Relaxed structures: SrAl2P2

In SrAl2P2, every Al atom was replaced by Ga or Tl. Each began in the structure of SrAl2P2, and the atoms and the lattice relaxed within its symmetry.

SrAl2P2 (P63/mmc), relaxed in PBEsol (VASP):
{"group": "P6_3/mmc", "cell": {"a": 3.879, "c": 17.184}, "sites": [["Al", "4f", "1/3", "2/3", 0.1749], ["P", "4f", "1/3", "2/3", 0.6183], ["Sr", "2a", 0, 0, 0]]}

SrAl2P2 (P63/mmc), relaxed in LAK (VASP):
{"group": "P6_3/mmc", "cell": {"a": 3.921, "c": 17.371}, "sites": [["Al", "4f", "1/3", "2/3", 0.1751], ["P", "4f", "1/3", "2/3", 0.6199], ["Sr", "2a", 0, 0, 0]]}

SrAl2P2 (P63/mmc), relaxed in TM (VASP):
{"group": "P6_3/mmc", "cell": {"a": 3.874, "c": 17.197}, "sites": [["Al", "4f", "1/3", "2/3", 0.1753], ["P", "4f", "1/3", "2/3", 0.6192], ["Sr", "2a", 0, 0, 0]]}

SrAl2P2 (P63/mmc), relaxed in PBEsol+D3(BJ) (SIESTA):
{"group": "P6_3/mmc", "cell": {"a": 3.855, "c": 16.963}, "sites": [["Al", "4f", "1/3", "2/3", 0.1747], ["P", "4f", "1/3", "2/3", 0.6176], ["Sr", "2a", 0, 0, 0]]}

SrGa2P2 (P63/mmc), relaxed in r2SCAN (VASP):
{"group": "P6_3/mmc", "cell": {"a": 3.908, "c": 16.903}, "sites": [["Ga", "4f", "1/3", "2/3", 0.1776], ["P", "4f", "1/3", "2/3", 0.6215], ["Sr", "2a", 0, 0, 0]]}

SrGa2P2 (P63/mmc), relaxed in PBEsol (VASP):
{"group": "P6_3/mmc", "cell": {"a": 3.885, "c": 16.749}, "sites": [["Ga", "4f", "1/3", "2/3", 0.1772], ["P", "4f", "1/3", "2/3", 0.6207], ["Sr", "2a", 0, 0, 0]]}

SrGa2P2 (P63/mmc), relaxed in TM (VASP):
{"group": "P6_3/mmc", "cell": {"a": 3.883, "c": 16.851}, "sites": [["Ga", "4f", "1/3", "2/3", 0.1777], ["P", "4f", "1/3", "2/3", 0.6211], ["Sr", "2a", 0, 0, 0]]}

SrGa2P2 (P63/mmc), relaxed in PBEsol+D3(BJ) (SIESTA):
{"group": "P6_3/mmc", "cell": {"a": 3.867, "c": 16.543}, "sites": [["Ga", "4f", "1/3", "2/3", 0.1768], ["P", "4f", "1/3", "2/3", 0.6196], ["Sr", "2a", 0, 0, 0]]}

SrTl2P2 (P63/mmc), relaxed in PBEsol (VASP):
{"group": "P6_3/mmc", "cell": {"a": 4.196, "c": 17.78}, "sites": [["P", "4f", "1/3", "2/3", 0.605], ["Sr", "2a", 0, 0, 0], ["Tl", "4f", "1/3", "2/3", 0.1703]]}

SrTl2P2 (P63/mmc), relaxed in LAK (VASP):
{"group": "P6_3/mmc", "cell": {"a": 4.299, "c": 18.376}, "sites": [["P", "4f", "1/3", "2/3", 0.6037], ["Sr", "2a", 0, 0, 0], ["Tl", "4f", "1/3", "2/3", 0.1697]]}

SrTl2P2 (P63/mmc), relaxed in TM (VASP):
{"group": "P6_3/mmc", "cell": {"a": 4.195, "c": 17.908}, "sites": [["P", "4f", "1/3", "2/3", 0.6049], ["Sr", "2a", 0, 0, 0], ["Tl", "4f", "1/3", "2/3", 0.1708]]}

SrTl2P2 (P63/mmc), relaxed in PBEsol+D3(BJ) (SIESTA):
{"group": "P6_3/mmc", "cell": {"a": 4.161, "c": 17.609}, "sites": [["P", "4f", "1/3", "2/3", 0.6037], ["Sr", "2a", 0, 0, 0], ["Tl", "4f", "1/3", "2/3", 0.1704]]}

SrGa2P2 (P63/mmc), held on the lattice of SrAl2P2, relaxed in r2SCAN (VASP):
{"group": "P6_3/mmc", "cell": {"a": 3.9, "c": 17.29}, "sites": [["Ga", "4f", "1/3", "2/3", 0.1783], ["P", "4f", "1/3", "2/3", 0.6219], ["Sr", "2a", 0, 0, 0]]}

SrGa2P2 (P63/mmc), held on the lattice of SrAl2P2, relaxed in PBEsol (VASP):
{"group": "P6_3/mmc", "cell": {"a": 3.879, "c": 17.184}, "sites": [["Ga", "4f", "1/3", "2/3", 0.1779], ["P", "4f", "1/3", "2/3", 0.6211], ["Sr", "2a", 0, 0, 0]]}

SrGa2P2 (P63/mmc), held on the lattice of SrAl2P2, relaxed in TM (VASP):
{"group": "P6_3/mmc", "cell": {"a": 3.874, "c": 17.197}, "sites": [["Ga", "4f", "1/3", "2/3", 0.178], ["P", "4f", "1/3", "2/3", 0.6213], ["Sr", "2a", 0, 0, 0]]}

SrGa2P2 (P63/mmc), held on the lattice of SrAl2P2, relaxed in PBEsol+D3(BJ) (SIESTA):
{"group": "P6_3/mmc", "cell": {"a": 3.854, "c": 16.963}, "sites": [["Ga", "4f", "1/3", "2/3", 0.1777], ["P", "4f", "1/3", "2/3", 0.62], ["Sr", "2a", 0, 0, 0]]}
